Relaxed surfaces of VMnCo4Si2 (R-3m)

Miller indices refer to the conventional cell with roughly a = 4.0 Å, c = 19.4 Å. A slab's termination, or an adsorbate's site, needn't be the most stable one. Unless it was free, the lattice is the bulk crystal's, which may come from another functional.

A (11-20) slab with Cl added as an adsorbate (1 Cl, 20 Co, 5 Mn, 10 Si and 5 V atoms, net moment 35.6 μB), relaxed in r2SCAN with the first 24 atoms held:
41
Lattice="6.8718 0 0 -2.2972 6.4869 0 0 0 22.5062" pbc="T T F"
Mn 2.287 3.243 5.924
V 0 0 5.98
Co 2.288 0.738 6.084
Si 4.571 1.631 6.054
Si 0.003 4.856 6.054
Co 2.287 5.749 6.084
Co -0.065 2.447 6.155
Co 4.64 4.04 6.155
Mn 3.436 0 8.044
Co 5.759 0.796 8.03
Si 1.171 1.632 7.979
Co 3.456 2.44 8.033
V -1.149 3.243 8.013
Co 1.119 4.047 8.033
Si 3.404 4.855 7.979
Co -1.185 5.691 8.03
V 0 0 10.003
Co 2.25 0.809 10.003
Si 4.561 1.619 10.003
Co -0.011 2.413 10.003
Mn 2.287 3.243 10.003
Co 4.586 4.074 10.003
Si 0.014 4.868 10.003
Co 2.325 5.678 10.003
Co 5.769 0.796 11.998
Si 1.168 1.621 12.008
Co 3.446 2.435 11.983
V -1.146 3.236 11.991
Co 1.132 4.034 11.984
Si 3.413 4.858 12.006
Co -1.182 5.694 11.988
Mn 1.139 6.483 11.964
Co -0.066 2.447 13.848
Co 4.632 4.08 13.83
Co 2.307 0.746 13.92
Si 4.553 1.648 13.938
Si 0.009 4.853 13.913
Co 2.312 5.757 13.916
Mn 2.311 3.261 14.099
V 4.543 6.434 14.075
Cl 0.912 1.332 15.743

A (11-20) slab with OH added as an adsorbate (20 Co, 1 H, 5 Mn, 1 O, 10 Si and 5 V atoms, net moment 36.4 μB), relaxed in r2SCAN with the first 24 atoms held:
42
Lattice="6.8718 0 0 -2.2972 6.4869 0 0 0 22.5062" pbc="T T F"
Mn 2.287 3.243 5.924
V 0 0 5.98
Co 2.288 0.738 6.084
Si 4.571 1.631 6.054
Si 0.003 4.856 6.054
Co 2.287 5.749 6.084
Co -0.065 2.447 6.155
Co 4.64 4.04 6.155
Mn 3.436 0 8.044
Co 5.759 0.796 8.03
Si 1.171 1.632 7.979
Co 3.456 2.44 8.033
V -1.149 3.243 8.013
Co 1.119 4.047 8.033
Si 3.404 4.855 7.979
Co -1.185 5.691 8.03
V 0 0 10.003
Co 2.25 0.809 10.003
Si 4.561 1.619 10.003
Co -0.011 2.413 10.003
Mn 2.287 3.243 10.003
Co 4.586 4.074 10.003
Si 0.014 4.868 10.003
Co 2.325 5.678 10.003
Co 5.768 0.795 11.994
Si 1.173 1.62 12.002
Co 3.45 2.434 11.982
V -1.145 3.236 11.995
Co 1.13 4.038 11.979
Si 3.414 4.855 12.005
Co -1.186 5.69 11.998
Mn 1.135 6.484 11.968
Co -0.066 2.44 13.831
Si 4.55 1.653 13.941
Co 4.632 4.09 13.855
Si 0.023 4.836 13.928
Co 2.304 5.766 13.928
Co 2.318 0.757 13.962
V 4.532 6.444 14.047
Mn 2.307 3.279 14.07
O 0.802 1.159 15.322
H 0.78 1.065 16.28

A (11-20) slab with OH added as an adsorbate (20 Co, 1 H, 5 Mn, 1 O, 10 Si and 5 V atoms, net moment 36.2 μB), relaxed in r2SCAN with the first 24 atoms held:
42
Lattice="6.8718 0 0 -2.2972 6.4869 0 0 0 22.5062" pbc="T T F"
Mn 2.287 3.243 5.924
V 0 0 5.98
Co 2.288 0.738 6.084
Si 4.571 1.631 6.054
Si 0.003 4.856 6.054
Co 2.287 5.749 6.084
Co -0.065 2.447 6.155
Co 4.64 4.04 6.155
Mn 3.436 0 8.044
Co 5.759 0.796 8.03
Si 1.171 1.632 7.979
Co 3.456 2.44 8.033
V -1.149 3.243 8.013
Co 1.119 4.047 8.033
Si 3.404 4.855 7.979
Co -1.185 5.691 8.03
V 0 0 10.003
Co 2.25 0.809 10.003
Si 4.561 1.619 10.003
Co -0.011 2.413 10.003
Mn 2.287 3.243 10.003
Co 4.586 4.074 10.003
Si 0.014 4.868 10.003
Co 2.325 5.678 10.003
Mn 3.421 0.004 11.984
Co 5.757 0.793 11.977
Si 1.175 1.609 12.032
Co 3.448 2.434 11.981
V 5.72 3.237 11.968
Co 1.134 4.039 11.958
Si 3.414 4.865 12.015
Co -1.192 5.697 12.006
Co -0.108 2.454 13.774
Co 4.663 4.074 13.84
Si 0.053 4.817 13.899
Co 2.305 5.756 13.924
Co 2.301 0.759 14.024
Si 4.568 1.631 13.951
Mn 2.304 3.267 14.047
V 4.538 6.456 14.106
O 0.94 0.521 15.618
H 0.718 1.295 16.147

A (11-20) slab with OH added as an adsorbate (20 Co, 1 H, 5 Mn, 1 O, 10 Si and 5 V atoms, net moment 36 μB), relaxed in r2SCAN with the first 24 atoms held:
42
Lattice="6.8718 0 0 -2.2972 6.4869 0 0 0 22.5062" pbc="T T F"
Mn 2.287 3.243 5.924
V 0 0 5.98
Co 2.288 0.738 6.084
Si 4.571 1.631 6.054
Si 0.003 4.856 6.054
Co 2.287 5.749 6.084
Co -0.065 2.447 6.155
Co 4.64 4.04 6.155
Mn 3.436 0 8.044
Co 5.759 0.796 8.03
Si 1.171 1.632 7.979
Co 3.456 2.44 8.033
V -1.149 3.243 8.013
Co 1.119 4.047 8.033
Si 3.404 4.855 7.979
Co -1.185 5.691 8.03
V 0 0 10.003
Co 2.25 0.809 10.003
Si 4.561 1.619 10.003
Co -0.011 2.413 10.003
Mn 2.287 3.243 10.003
Co 4.586 4.074 10.003
Si 0.014 4.868 10.003
Co 2.325 5.678 10.003
Co 5.752 0.802 11.971
Si 1.154 1.608 12.03
Co 3.445 2.448 11.97
V -1.147 3.243 11.986
Co 1.132 4.039 11.969
Si 3.422 4.879 12.03
Co -1.182 5.689 11.981
Mn 1.14 6.486 11.952
Co -0.084 2.422 13.841
Co 4.667 4.063 13.841
Co 2.285 0.73 13.901
Si 4.544 1.638 13.91
Si 0.036 4.848 13.912
Co 2.295 5.752 13.898
Mn 2.29 3.243 14.072
V -2.282 6.476 14.272
O -2.29 6.478 16.049
H -1.666 6.042 16.636

A (11-20) slab (20 Co, 5 Mn, 10 Si and 5 V atoms, net moment 34.8 μB), relaxed in r2SCAN with the first 24 atoms held:
40
Lattice="6.8718 0 0 -2.2972 6.4869 0 0 0 22.5062" pbc="T T F"
Mn 2.287 3.243 5.924
V 0 0 5.98
Co 2.288 0.738 6.084
Si 4.571 1.631 6.054
Si 0.003 4.856 6.054
Co 2.287 5.749 6.084
Co -0.065 2.447 6.155
Co 4.64 4.04 6.155
Mn 3.436 0 8.044
Co 5.759 0.796 8.03
Si 1.171 1.632 7.979
Co 3.456 2.44 8.033
V -1.149 3.243 8.013
Co 1.119 4.047 8.033
Si 3.404 4.855 7.979
Co -1.185 5.691 8.03
V 0 0 10.003
Co 2.25 0.809 10.003
Si 4.561 1.619 10.003
Co -0.011 2.413 10.003
Mn 2.287 3.243 10.003
Co 4.586 4.074 10.003
Si 0.014 4.868 10.003
Co 2.325 5.678 10.003
Mn 3.435 0.001 11.964
Co 5.76 0.795 11.977
Si 1.172 1.631 12.03
Co 3.456 2.441 11.973
V -1.148 3.243 11.993
Co 1.119 4.047 11.974
Si 3.405 4.856 12.027
Co -1.185 5.692 11.978
Co -0.065 2.45 13.849
Co 2.291 0.738 13.926
Co 4.64 4.043 13.853
Co 2.292 5.753 13.924
V 0 0.001 14.031
Si 4.573 1.634 13.952
Si 0.005 4.857 13.951
Mn 2.288 3.245 14.084
